Relaxed point defects in InGaSnO5 (Pnma)

Each is one defect in a periodic cell, named by the atoms that it adds and removes. Nearby atoms may have rearranged, and its site needn't be the most stable one. Unless it was free, the lattice is the bulk crystal's, which may come from another functional.

O in place of one Sn atom (Ga12In12O61Sn11, charge +1, atomic moments summing to 0.8 μB), loosely relaxed in r2SCAN:
96
Lattice="-10.297 0 0 0 0 -10.434 0 -11.6277 0" pbc="T T T"
O -7.589 -10.654 -10.404
O -2.704 -8.748 -10.404
O -2.663 -4.842 -10.366
O -2.704 -0.937 -10.392
O -0.897 -10.651 -9.988
O -0.903 -6.794 -9.939
O -0.891 -2.889 -9.941
O -4.379 -10.663 -9.787
Sn -7.619 -8.676 -9.77
Sn -7.598 -4.852 -9.787
Sn -7.625 -0.997 -9.758
O -4.264 -6.775 -9.72
O -4.29 -2.918 -9.736
In -0.633 -8.721 -9.2
Ga -4.362 -8.642 -9.159
Ga -4.351 -4.853 -9.214
In -0.6 -4.844 -9.215
Ga -4.369 -1.041 -9.186
In -0.634 -0.959 -9.215
O -6.134 -8.68 -8.465
O -6.113 -4.838 -8.477
O -6.135 -1.028 -8.464
O -8.983 -8.637 -8.3
O -8.934 -4.898 -8.281
O -8.992 -0.934 -8.287
O -3.825 -8.728 -7.356
O -3.767 -4.866 -7.389
O -3.811 -1.058 -7.377
O -0.989 -8.759 -7.178
O -0.97 -4.701 -7.205
O -1.018 -0.883 -7.201
Ga -9.509 -8.601 -6.459
Ga -9.519 -4.884 -6.457
In -5.722 -4.865 -6.468
Ga -9.569 -0.975 -6.462
In -5.88 -8.796 -6.423
In -5.797 -0.975 -6.442
O -9.469 -2.896 -5.952
O -9.794 -10.632 -5.926
Sn -2.49 -8.703 -5.864
O -9.598 -6.727 -5.88
Sn -2.44 -4.828 -5.877
Sn -2.496 -0.98 -5.87
O -5.816 -10.711 -5.696
O -5.998 -6.79 -5.723
O -6.008 -2.934 -5.696
O -7.878 -8.671 -5.49
O -7.905 -1.094 -5.51
O -7.846 -4.863 -5.32
O -2.486 -10.662 -5.169
O -2.412 -6.761 -5.159
O -2.438 -2.9 -5.141
O -4.227 -8.702 -4.659
O -4.221 -4.847 -4.708
Sn -7.83 -6.838 -4.607
Sn -7.808 -2.944 -4.554
O -4.217 -1.008 -4.649
O -0.808 -0.961 -4.554
O -0.846 -8.724 -4.503
O -0.793 -4.797 -4.534
Ga -0.757 -10.647 -4.152
In -4.538 -10.667 -4.031
In -4.551 -6.773 -3.981
Ga -0.733 -6.769 -4.039
In -4.537 -2.933 -3.958
Ga -0.789 -2.881 -3.991
O -7.81 -10.73 -3.845
O -9.078 -10.712 -3.254
O -9.292 -6.807 -3.268
O -9.311 -2.853 -3.278
O -6.514 -6.805 -3.073
O -6.837 -10.68 -2.972
O -6.506 -2.887 -3.034
O -1.227 -10.675 -2.256
O -1.35 -6.734 -2.196
O -1.348 -2.87 -2.169
O -4.251 -10.665 -2.007
O -4.179 -6.765 -1.967
O -4.167 -2.919 -1.954
In -9.695 -6.774 -1.269
Ga -5.943 -6.775 -1.256
In -9.679 -2.909 -1.264
In -9.644 -10.654 -1.194
Ga -5.919 -2.917 -1.207
Ga -5.726 -10.656 -0.775
Sn -2.655 -10.655 -0.758
O -5.99 -8.713 -0.693
Sn -2.681 -6.775 -0.682
O -5.982 -4.847 -0.708
Sn -2.677 -2.91 -0.662
O -5.992 -0.973 -0.681
O -9.389 -8.717 -0.538
O -9.415 -4.84 -0.515
O -9.385 -0.966 -0.53
O -7.619 -6.771 -0.113
O -7.619 -2.915 -0.082

O in place of one Sn atom (Ga12In12O61Sn11, charge -1, atomic moments summing to 0.9 μB), loosely relaxed in r2SCAN:
96
Lattice="-10.297 0 0 0 0 -10.434 0 -11.6277 0" pbc="T T T"
O -2.714 -8.739 -10.398
O -2.636 -4.827 -10.381
O -2.695 -0.92 -10.409
O -0.898 -10.637 -9.969
O -0.892 -6.791 -9.941
O -0.88 -2.867 -9.947
O -4.415 -10.659 -9.832
Sn -7.622 -4.831 -9.784
Sn -7.629 -0.963 -9.769
Sn -7.625 -8.687 -9.75
O -4.244 -6.735 -9.714
O -4.239 -2.909 -9.718
In -0.608 -8.703 -9.16
Ga -4.393 -8.628 -9.194
Ga -4.332 -4.821 -9.199
In -0.61 -4.828 -9.207
Ga -4.376 -1.021 -9.192
In -0.612 -0.947 -9.175
O -6.144 -8.617 -8.455
O -6.115 -4.808 -8.5
O -6.141 -1.018 -8.48
O -8.969 -8.806 -8.252
O -8.948 -4.867 -8.266
O -8.973 -0.852 -8.27
O -3.827 -8.714 -7.39
O -3.796 -4.847 -7.381
O -3.828 -1.005 -7.386
O -0.995 -8.671 -7.173
O -1.016 -4.868 -7.217
O -0.998 -1.078 -7.185
In -5.756 -4.864 -6.473
In -5.879 -8.785 -6.417
Ga -9.574 -4.867 -6.42
Ga -9.543 -0.897 -6.366
In -5.875 -0.94 -6.434
Ga -9.54 -8.837 -6.349
Sn -2.498 -8.709 -5.884
Sn -2.465 -4.858 -5.87
O -9.597 -2.985 -5.857
Sn -2.497 -1.013 -5.886
O -9.844 -10.683 -5.794
O -9.622 -6.735 -5.828
O -5.713 -10.679 -5.748
O -5.971 -6.791 -5.724
O -5.981 -2.928 -5.735
O -7.857 -8.659 -5.477
O -7.859 -1.057 -5.487
O -7.807 -4.866 -5.344
O -2.482 -10.676 -5.21
O -2.454 -6.785 -5.167
O -2.464 -2.934 -5.169
O -4.24 -4.859 -4.698
O -4.198 -8.702 -4.643
Sn -7.841 -6.836 -4.625
Sn -7.844 -2.895 -4.639
O -4.199 -1.018 -4.642
O -0.834 -8.719 -4.511
O -0.871 -4.853 -4.494
O -0.841 -1.012 -4.516
Ga -0.714 -10.683 -4.258
In -4.51 -10.677 -4.056
Ga -0.703 -6.79 -4.09
Ga -0.724 -2.933 -4.076
In -4.541 -6.784 -3.98
In -4.546 -2.937 -3.985
O -9.282 -2.914 -3.257
O -7.655 -11.289 -3.168
O -8.792 -10.52 -3.182
O -9.275 -6.772 -3.244
O -6.514 -6.8 -3.079
O -6.521 -2.872 -3.09
O -6.572 -10.515 -2.851
O -1.19 -10.66 -2.293
O -1.355 -6.822 -2.202
O -1.353 -2.892 -2.2
O -4.151 -10.609 -2.034
O -4.186 -6.7 -1.957
O -4.189 -2.918 -1.96
In -9.712 -6.767 -1.267
Ga -5.96 -6.752 -1.264
In -9.703 -2.892 -1.271
Ga -5.968 -2.899 -1.273
In -9.678 -10.626 -1.21
Ga -5.714 -10.638 -0.894
Sn -2.622 -10.64 -0.762
O -5.945 -8.663 -0.65
Sn -2.675 -6.767 -0.683
O -6.047 -4.822 -0.743
Sn -2.674 -2.895 -0.687
O -5.994 -0.984 -0.706
O -9.401 -8.706 -0.506
O -9.433 -4.831 -0.507
O -9.394 -0.935 -0.541
O -7.64 -6.769 -0.087
O -7.656 -2.89 -0.083
O -7.567 -10.634 -0.032

O in place of one In atom (Ga12In11O61Sn12, charge +1, atomic moments summing to 1.7 μB), loosely relaxed in r2SCAN:
96
Lattice="-10.297 0 0 0 0 -10.434 0 -11.6277 0" pbc="T T T"
O -2.767 -8.697 -10.369
O -2.77 -1.007 -10.377
O -2.6 -4.851 -10.325
O -0.876 -6.823 -9.905
O -0.879 -2.876 -9.91
O -4.463 -10.665 -9.767
O -1.106 -10.666 -9.77
Sn -7.618 -8.764 -9.792
O -4.324 -6.712 -9.761
Sn -7.62 -4.85 -9.781
O -4.331 -2.993 -9.769
Sn -7.615 -0.942 -9.798
Ga -4.457 -8.643 -9.277
Ga -4.461 -1.065 -9.286
In -0.526 -8.779 -9.212
Ga -4.364 -4.852 -9.177
In -0.596 -4.85 -9.193
In -0.521 -0.922 -9.213
O -6.164 -8.618 -8.455
O -6.138 -4.852 -8.464
O -6.164 -1.091 -8.459
O -8.938 -4.841 -8.263
O -8.897 -8.856 -8.212
O -8.892 -0.859 -8.211
O -3.807 -8.653 -7.437
O -3.795 -4.846 -7.361
O -3.805 -1.045 -7.444
O -0.947 -8.681 -7.19
O -0.97 -4.84 -7.172
O -0.944 -0.978 -7.19
In -5.736 -8.704 -6.473
In -5.764 -4.841 -6.454
In -5.734 -0.979 -6.479
Ga -9.505 -8.628 -6.432
Ga -9.506 -4.842 -6.435
Ga -9.504 -1.057 -6.431
Sn -2.478 -8.663 -5.936
O -9.412 -6.766 -5.915
Sn -2.458 -4.841 -5.864
O -9.424 -2.919 -5.906
Sn -2.478 -1.017 -5.94
O -9.516 -10.654 -5.701
O -6.019 -10.657 -5.735
O -6.053 -6.787 -5.705
O -6.053 -2.894 -5.707
O -2.468 -10.654 -5.286
O -7.822 -4.84 -5.264
O -7.852 -8.747 -5.242
O -7.852 -0.938 -5.246
O -2.466 -6.767 -5.125
O -2.462 -2.913 -5.13
O -4.244 -8.721 -4.729
O -4.273 -4.84 -4.715
O -4.242 -0.961 -4.731
Sn -7.728 -10.657 -4.529
O -0.862 -8.704 -4.543
Sn -7.822 -6.773 -4.529
O -0.828 -4.842 -4.507
Sn -7.821 -2.909 -4.529
O -0.86 -0.973 -4.544
Ga -0.704 -10.653 -4.428
In -4.488 -10.655 -3.983
In -4.542 -6.779 -3.966
Ga -0.788 -6.762 -3.973
In -4.541 -2.901 -3.968
Ga -0.78 -2.916 -3.981
O -9.321 -6.784 -3.245
O -9.319 -2.863 -3.244
O -9.538 -10.61 -3.077
O -6.452 -10.661 -3.006
O -6.492 -6.861 -3.031
O -6.49 -2.831 -3.031
O -1.245 -10.673 -2.223
O -1.341 -6.832 -2.152
O -1.341 -2.878 -2.158
O -4.021 -10.661 -1.987
O -4.141 -6.706 -1.969
O -4.144 -3.023 -1.972
O -10.208 -10.655 -1.877
In -9.674 -6.818 -1.224
Ga -5.89 -6.774 -1.203
In -9.674 -2.878 -1.225
Ga -5.89 -2.935 -1.203
Ga -5.792 -10.669 -1.118
O -6.043 -4.86 -0.731
Sn -2.668 -2.932 -0.653
O -5.871 -8.684 -0.641
Sn -2.666 -6.773 -0.646
O -5.867 -1.017 -0.648
Sn -2.746 -10.665 -0.47
O -9.416 -4.847 -0.511
O -9.381 -8.739 -0.448
O -9.382 -0.959 -0.444
O -7.616 -6.802 -0.077
O -7.603 -2.902 -0.08
O -7.431 -10.664 -0.044

O in place of one In atom (Ga12In11O61Sn12, charge -1), loosely relaxed in r2SCAN:
96
Lattice="-10.297 0 0 0 0 -10.434 0 -11.6277 0" pbc="T T T"
O -7.34 -10.686 -10.357
O -2.765 -8.72 -10.428
O -2.648 -4.86 -10.358
O -2.774 -1 -10.417
O -0.919 -6.82 -9.896
O -0.926 -2.902 -9.882
O -4.415 -10.671 -9.811
Sn -7.644 -8.777 -9.81
Sn -7.605 -4.868 -9.805
O -4.319 -2.972 -9.751
Sn -7.627 -0.959 -9.763
O -1.152 -10.682 -9.7
O -4.311 -6.748 -9.744
Ga -4.464 -8.695 -9.311
Ga -4.449 -1.022 -9.3
In -0.503 -8.794 -9.243
Ga -4.394 -4.858 -9.223
In -0.616 -4.865 -9.202
In -0.491 -0.933 -9.209
O -6.174 -8.617 -8.475
O -6.149 -4.87 -8.456
O -6.15 -1.128 -8.454
O -8.942 -4.844 -8.287
O -8.894 -8.847 -8.18
O -8.881 -0.844 -8.127
O -3.845 -8.745 -7.442
O -3.807 -4.791 -7.384
O -3.826 -0.917 -7.428
O -0.985 -8.602 -7.23
O -0.974 -4.835 -7.17
O -0.984 -1.068 -7.211
In -5.791 -8.728 -6.487
Ga -9.492 -4.832 -6.47
In -5.773 -4.818 -6.453
In -5.77 -0.925 -6.477
Ga -9.556 -8.641 -6.424
Ga -9.577 -1.02 -6.365
Sn -2.504 -8.656 -5.961
O -9.412 -6.738 -5.931
Sn -2.481 -4.811 -5.878
O -9.431 -2.942 -5.9
Sn -2.485 -0.971 -5.936
O -9.606 -10.615 -5.726
O -6.122 -10.648 -5.687
O -6.062 -6.795 -5.727
O -6.072 -2.847 -5.713
O -2.449 -10.632 -5.261
O -7.787 -4.831 -5.278
O -7.902 -8.737 -5.194
O -2.542 -6.744 -5.161
O -7.936 -0.924 -5.162
O -2.493 -2.877 -5.126
O -4.275 -8.725 -4.744
O -4.313 -4.811 -4.726
O -4.258 -0.927 -4.73
O -0.892 -8.624 -4.588
O -0.788 -0.973 -4.595
Sn -7.836 -6.765 -4.536
O -0.912 -4.829 -4.482
Sn -7.835 -2.903 -4.522
Sn -7.863 -10.645 -4.417
Ga -0.733 -10.593 -4.319
In -4.577 -10.635 -3.97
In -4.557 -6.769 -3.986
Ga -0.81 -6.739 -3.974
In -4.559 -2.869 -3.968
Ga -0.788 -2.901 -3.966
O -9.335 -6.695 -3.252
O -9.325 -2.927 -3.229
O -9.528 -10.284 -3.085
O -6.496 -10.687 -2.957
O -6.499 -6.832 -3.038
O -6.498 -2.863 -3.021
O -1.293 -10.8 -2.313
O -1.346 -6.808 -2.156
O -1.339 -2.873 -2.149
O -10.166 -11.047 -2.004
O -4.047 -10.664 -2.003
O -4.141 -6.737 -1.99
O -4.137 -3.009 -1.982
In -9.676 -6.856 -1.225
Ga -5.884 -6.791 -1.197
In -9.675 -2.881 -1.201
Ga -5.877 -2.937 -1.177
Ga -5.783 -10.685 -1.066
O -5.867 -8.687 -0.652
O -5.957 -4.869 -0.699
Sn -2.657 -10.677 -0.585
Sn -2.676 -6.788 -0.647
Sn -2.673 -2.929 -0.642
O -5.856 -1.037 -0.635
O -9.419 -4.866 -0.518
O -9.386 -8.73 -0.432
O -9.363 -1.038 -0.359
O -7.574 -6.795 -0.085
O -7.555 -2.937 -0.066

O in place of one In atom (Ga12In11O61Sn12, charge -3), loosely relaxed in r2SCAN:
96
Lattice="-10.297 0 0 0 0 -10.434 0 -11.6277 0" pbc="T T T"
O -2.631 -4.843 -10.37
O -7.343 -10.658 -10.311
O -2.813 -8.654 -10.287
O -2.812 -1.03 -10.297
O -0.904 -6.798 -9.928
O -0.903 -2.889 -9.93
Sn -7.648 -8.741 -9.766
O -4.363 -6.683 -9.77
Sn -7.612 -4.844 -9.82
O -4.361 -3.002 -9.772
Sn -7.648 -0.948 -9.768
O -4.395 -10.659 -9.499
O -1.255 -10.657 -9.437
In -0.492 -8.783 -9.244
Ga -4.476 -8.638 -9.217
Ga -4.391 -4.842 -9.199
In -0.61 -4.843 -9.218
Ga -4.475 -1.048 -9.221
In -0.49 -0.903 -9.248
O -6.187 -8.53 -8.422
O -6.159 -4.843 -8.447
O -6.187 -1.162 -8.424
O -8.947 -4.848 -8.308
O -8.898 -8.842 -8.167
O -8.898 -0.843 -8.168
O -3.841 -8.578 -7.382
O -3.788 -4.843 -7.372
O -3.841 -1.111 -7.385
O -0.97 -8.417 -7.27
O -0.97 -1.277 -7.276
O -0.971 -4.847 -7.18
Ga -9.474 -4.847 -6.479
In -5.756 -8.762 -6.433
Ga -9.576 -8.675 -6.39
In -5.742 -4.846 -6.434
Ga -9.577 -1.018 -6.391
In -5.756 -0.93 -6.436
Sn -2.423 -8.696 -5.964
Sn -2.422 -0.998 -5.968
O -9.587 -10.659 -5.88
O -9.341 -6.7 -5.945
Sn -2.456 -4.847 -5.857
O -9.34 -2.994 -5.947
O -6.093 -10.66 -5.721
O -5.976 -6.818 -5.69
O -5.976 -2.874 -5.691
O -2.275 -10.662 -5.569
O -7.848 -8.728 -5.266
O -7.849 -0.964 -5.269
O -7.69 -4.846 -5.25
O -2.487 -6.78 -5.118
O -2.487 -2.912 -5.119
O -4.156 -8.799 -4.689
O -0.679 -8.611 -4.699
O -4.266 -4.846 -4.691
O -0.674 -1.083 -4.706
O -4.155 -0.892 -4.691
Sn -7.792 -6.791 -4.545
O -0.864 -4.846 -4.491
Sn -7.792 -2.901 -4.547
Sn -7.801 -10.661 -4.444
Ga -0.485 -10.661 -4.256
In -4.504 -6.829 -3.982
Ga -0.751 -6.778 -3.985
In -4.504 -2.862 -3.983
Ga -0.749 -2.916 -3.989
In -4.241 -10.66 -3.763
O -9.282 -10.665 -3.191
O -9.288 -6.692 -3.244
O -9.287 -3.005 -3.245
O -1.999 -10.668 -3.133
O -6.342 -10.658 -3.047
O -6.466 -6.878 -3.033
O -6.466 -2.807 -3.035
O -1.34 -6.853 -2.172
O -1.339 -2.823 -2.175
O -4.132 -6.724 -1.976
O -4.132 -2.974 -1.977
O -1.401 -10.623 -1.782
O -4.208 -10.655 -1.725
Ga -5.967 -10.657 -1.17
In -9.668 -6.858 -1.225
Ga -5.887 -6.781 -1.186
Ga -5.887 -2.908 -1.188
In -9.667 -2.828 -1.226
O -6.019 -4.844 -0.759
O -5.92 -8.656 -0.62
Sn -2.669 -6.787 -0.64
Sn -2.667 -2.901 -0.644
O -5.918 -1.032 -0.621
O -9.435 -4.843 -0.545
O -9.378 -8.728 -0.413
O -9.377 -0.958 -0.417
Sn -2.781 -10.655 -0.342
O -7.599 -6.767 -0.072
O -7.598 -2.921 -0.073

O in place of one In atom (Ga12In11O61Sn12, charge -2, atomic moments summing to 0.8 μB), loosely relaxed in r2SCAN:
96
Lattice="-10.297 0 0 0 0 -10.434 0 -11.6277 0" pbc="T T T"
O -2.631 -4.843 -10.37
O -7.337 -10.657 -10.305
O -2.813 -8.666 -10.321
O -2.812 -1.019 -10.326
O -0.91 -6.799 -9.924
O -0.909 -2.887 -9.927
Sn -7.651 -8.74 -9.786
O -4.338 -6.691 -9.753
Sn -7.61 -4.844 -9.822
O -4.337 -2.995 -9.755
Sn -7.65 -0.946 -9.786
O -4.464 -10.658 -9.54
O -1.265 -10.657 -9.452
In -0.494 -8.776 -9.243
Ga -4.491 -8.609 -9.219
Ga -4.381 -4.843 -9.194
In -0.607 -4.843 -9.214
Ga -4.492 -1.077 -9.221
In -0.494 -0.91 -9.245
O -6.153 -4.844 -8.455
O -6.201 -8.513 -8.423
O -6.201 -1.176 -8.424
O -8.939 -4.845 -8.308
O -8.899 -8.825 -8.189
O -8.899 -0.856 -8.19
O -3.845 -8.629 -7.383
O -3.786 -4.845 -7.372
O -3.846 -1.064 -7.384
O -0.97 -8.448 -7.259
O -0.971 -1.246 -7.263
O -0.961 -4.847 -7.175
Ga -9.464 -4.846 -6.483
In -5.771 -8.756 -6.441
Ga -9.553 -8.653 -6.422
In -5.744 -4.846 -6.441
Ga -9.555 -1.038 -6.423
In -5.771 -0.936 -6.442
Sn -2.428 -8.697 -5.955
Sn -2.428 -0.996 -5.958
O -9.557 -10.659 -5.937
O -9.353 -6.712 -5.941
Sn -2.454 -4.846 -5.862
O -9.352 -2.98 -5.943
O -6.048 -10.66 -5.654
O -5.979 -6.817 -5.689
O -5.979 -2.875 -5.69
O -2.245 -10.661 -5.46
O -7.844 -8.737 -5.276
O -7.707 -4.846 -5.265
O -7.845 -0.954 -5.278
O -2.488 -6.781 -5.127
O -2.488 -2.91 -5.128
O -4.149 -8.795 -4.674
O -0.718 -8.632 -4.664
O -4.267 -4.846 -4.698
O -0.713 -1.062 -4.67
O -4.149 -0.896 -4.675
Sn -7.795 -6.789 -4.545
O -0.88 -4.846 -4.478
Sn -7.795 -2.902 -4.546
Sn -7.817 -10.66 -4.431
Ga -0.454 -10.661 -4.385
In -4.503 -6.818 -3.98
Ga -0.755 -6.772 -3.986
In -4.503 -2.873 -3.982
Ga -0.754 -2.921 -3.989
In -4.45 -10.66 -3.829
O -9.321 -10.662 -3.22
O -9.292 -6.691 -3.248
O -9.291 -3.004 -3.249
O -6.405 -10.658 -2.977
O -1.829 -10.679 -2.961
O -6.467 -6.884 -3.038
O -6.467 -2.799 -3.039
O -1.342 -6.879 -2.172
O -1.342 -2.806 -2.175
O -4.136 -6.713 -1.973
O -4.136 -2.981 -1.975
O -4.137 -10.651 -1.794
O -1.283 -10.647 -1.749
In -9.667 -6.855 -1.228
Ga -5.891 -6.775 -1.198
Ga -5.891 -2.911 -1.198
In -9.667 -2.832 -1.229
Ga -5.903 -10.656 -1.114
O -6.012 -4.843 -0.752
O -5.893 -8.659 -0.613
Sn -2.668 -6.777 -0.645
Sn -2.667 -2.91 -0.647
O -5.891 -1.027 -0.614
O -9.435 -4.843 -0.538
O -9.391 -8.735 -0.427
O -9.39 -0.952 -0.428
Sn -2.824 -10.656 -0.296
O -7.597 -6.772 -0.09
O -7.597 -2.915 -0.091

Ga in place of one O atom (Ga13In12O59Sn12, charge +1), loosely relaxed in r2SCAN:
96
Lattice="-10.297 0 0 0 0 -10.434 0 -11.6277 0" pbc="T T T"
O -2.619 -4.869 -10.33
O -0.865 -6.863 -9.907
O -0.86 -2.843 -9.936
Sn -7.594 -4.899 -9.785
O -4.312 -2.996 -9.76
Sn -7.612 -0.997 -9.783
Sn -7.696 -8.786 -9.743
O -4.222 -6.792 -9.706
O -4.204 -10.645 -9.629
Ga -4.567 -8.656 -9.469
Ga -4.538 -1.086 -9.467
In -0.612 -0.765 -9.296
Ga -4.324 -4.885 -9.182
In -0.584 -4.854 -9.199
In -0.731 -8.906 -9.148
O -6.183 -8.691 -8.458
O -6.098 -4.936 -8.482
O -6.134 -1.084 -8.453
O -8.912 -4.851 -8.274
O -8.957 -0.811 -8.3
O -9.03 -8.907 -8.247
Ga -2.908 -10.6 -8.121
O -3.728 -0.669 -7.46
O -3.768 -8.94 -7.433
O -3.772 -4.832 -7.364
O -0.982 -1.153 -7.265
O -0.995 -8.318 -7.172
O -0.957 -4.821 -7.189
In -5.745 -8.69 -6.469
In -5.741 -4.82 -6.458
Ga -9.545 -1 -6.474
In -5.727 -0.93 -6.471
Ga -9.566 -8.625 -6.416
Ga -9.492 -4.816 -6.443
O -9.601 -10.634 -5.859
O -9.387 -6.713 -5.905
Sn -2.43 -4.827 -5.87
O -9.384 -2.911 -5.945
Sn -2.386 -0.989 -5.87
Sn -2.41 -8.639 -5.831
O -6.003 -10.629 -5.745
O -5.988 -6.772 -5.717
O -5.985 -2.86 -5.732
O -7.828 -8.708 -5.353
O -7.822 -0.925 -5.362
O -7.741 -4.815 -5.268
O -2.383 -10.631 -5.213
O -2.463 -6.734 -5.078
O -2.454 -2.898 -5.13
O -4.199 -0.942 -4.763
O -4.208 -8.701 -4.739
O -4.25 -4.818 -4.708
Sn -7.806 -10.632 -4.616
O -0.743 -8.646 -4.558
Sn -7.794 -6.764 -4.561
Sn -7.79 -2.868 -4.574
O -0.742 -0.995 -4.592
O -0.781 -4.818 -4.542
Ga -0.611 -10.631 -4.18
In -4.488 -10.637 -4.004
In -4.497 -6.754 -3.958
Ga -0.704 -6.719 -3.988
In -4.506 -2.878 -3.973
Ga -0.719 -2.909 -4.005
O -9.228 -10.578 -3.263
O -9.267 -2.873 -3.257
O -9.255 -6.737 -3.217
O -6.459 -10.658 -3.102
O -6.462 -6.919 -3.064
O -6.463 -2.805 -3.049
O -1.332 -10.708 -2.353
O -1.322 -6.75 -2.181
O -1.326 -2.929 -2.193
O -4.183 -10.685 -1.968
O -4.137 -3.021 -1.962
O -4.143 -6.82 -1.939
In -9.738 -10.732 -1.312
Ga -5.95 -10.677 -1.286
Ga -5.928 -6.811 -1.254
In -9.697 -6.853 -1.208
In -9.676 -2.95 -1.247
Ga -5.891 -3.006 -1.227
Sn -2.608 -10.713 -0.808
Sn -2.623 -6.797 -0.657
O -6.027 -4.929 -0.746
Sn -2.632 -2.955 -0.662
O -5.857 -8.744 -0.604
O -9.292 -1.008 -0.583
O -5.836 -0.976 -0.61
O -9.494 -8.834 -0.454
O -9.388 -4.879 -0.499
O -7.539 -10.679 -0.12
O -7.634 -6.879 -0.102
O -7.53 -2.937 -0.077
O -2.666 -8.786 -0.04
O -2.795 -0.992 -0.007

Ga in place of one O atom (Ga13In12O59Sn12, charge +3), loosely relaxed in r2SCAN:
96
Lattice="-10.297 0 0 0 0 -10.434 0 -11.6277 0" pbc="T T T"
O -2.667 -8.777 -10.355
O -2.668 -4.866 -10.357
O -2.7 -1.01 -10.152
O -0.826 -10.686 -10.077
O -0.865 -2.92 -9.97
O -0.888 -6.805 -9.938
Sn -7.587 -8.686 -9.782
Sn -7.597 -4.86 -9.779
Sn -7.593 -0.997 -9.782
O -4.394 -10.676 -9.75
O -4.283 -6.809 -9.735
O -4.385 -2.953 -9.722
Ga -4.415 -8.706 -9.231
In -0.607 -8.742 -9.225
Ga -4.416 -4.906 -9.218
In -0.604 -4.875 -9.188
Ga -4.468 -1.018 -9.185
In -0.625 -0.986 -9.162
O -6.149 -8.755 -8.446
O -6.152 -4.953 -8.444
O -6.193 -1.031 -8.405
O -8.945 -8.716 -8.307
O -8.942 -4.735 -8.287
O -8.964 -0.979 -8.299
O -3.814 -8.692 -7.415
O -3.805 -4.805 -7.397
O -3.848 -0.946 -7.373
O -0.958 -8.725 -7.203
O -0.965 -4.765 -7.172
O -0.949 -0.925 -7.11
In -5.755 -8.689 -6.455
Ga -9.488 -8.559 -6.514
Ga -9.49 -4.826 -6.478
In -5.749 -4.804 -6.452
Ga -9.444 -1.011 -6.494
In -5.772 -0.931 -6.416
O -9.409 -6.714 -5.968
O -9.505 -10.673 -5.89
Sn -2.491 -8.647 -5.934
Sn -2.482 -4.82 -5.898
Sn -2.519 -0.943 -5.901
O -9.557 -2.86 -5.791
O -6.069 -10.627 -5.662
O -6.047 -6.756 -5.708
O -6.034 -2.863 -5.671
O -2.374 -10.614 -5.265
O -7.894 -8.715 -5.291
O -7.845 -4.781 -5.303
O -7.86 -0.938 -5.263
O -2.489 -6.747 -5.159
O -2.389 -2.861 -5.165
O -4.248 -8.708 -4.726
O -4.245 -4.794 -4.706
O -4.214 -0.914 -4.652
O -0.846 -8.628 -4.571
Sn -7.832 -6.738 -4.564
Sn -7.837 -10.622 -4.493
Ga -0.561 -10.489 -4.544
O -0.883 -4.862 -4.492
Sn -7.801 -2.889 -4.497
O -0.958 -0.885 -4.302
Ga -0.641 -3.007 -4.199
In -4.603 -10.597 -3.954
Ga -0.809 -6.751 -3.984
In -4.544 -6.749 -3.977
In -4.539 -2.881 -3.94
O -9.334 -6.731 -3.285
O -9.474 -10.62 -3.236
O -9.33 -2.89 -3.215
O -6.506 -6.742 -3.053
O -6.547 -10.628 -2.959
O -6.479 -2.868 -2.991
Ga -1.529 -0.701 -2.522
O -1.356 -6.829 -2.165
O -1.399 -2.552 -2.191
O -4.108 -10.654 -1.974
O -4.158 -6.82 -1.973
O -4.108 -2.814 -1.937
In -9.684 -6.785 -1.27
In -9.47 -10.648 -1.202
Ga -5.912 -6.775 -1.238
In -9.622 -2.94 -1.206
Ga -5.87 -2.924 -1.167
Ga -5.856 -10.65 -1.13
O -5.947 -8.717 -0.666
Sn -2.682 -6.816 -0.656
O -5.933 -4.853 -0.668
O -5.926 -0.97 -0.629
Sn -2.733 -10.73 -0.546
O -9.381 -8.712 -0.53
O -9.413 -4.866 -0.506
Sn -2.718 -2.936 -0.539
O -9.383 -0.981 -0.538
O -7.609 -6.776 -0.111
O -7.602 -2.923 -0.086
O -7.591 -10.662 -0.046
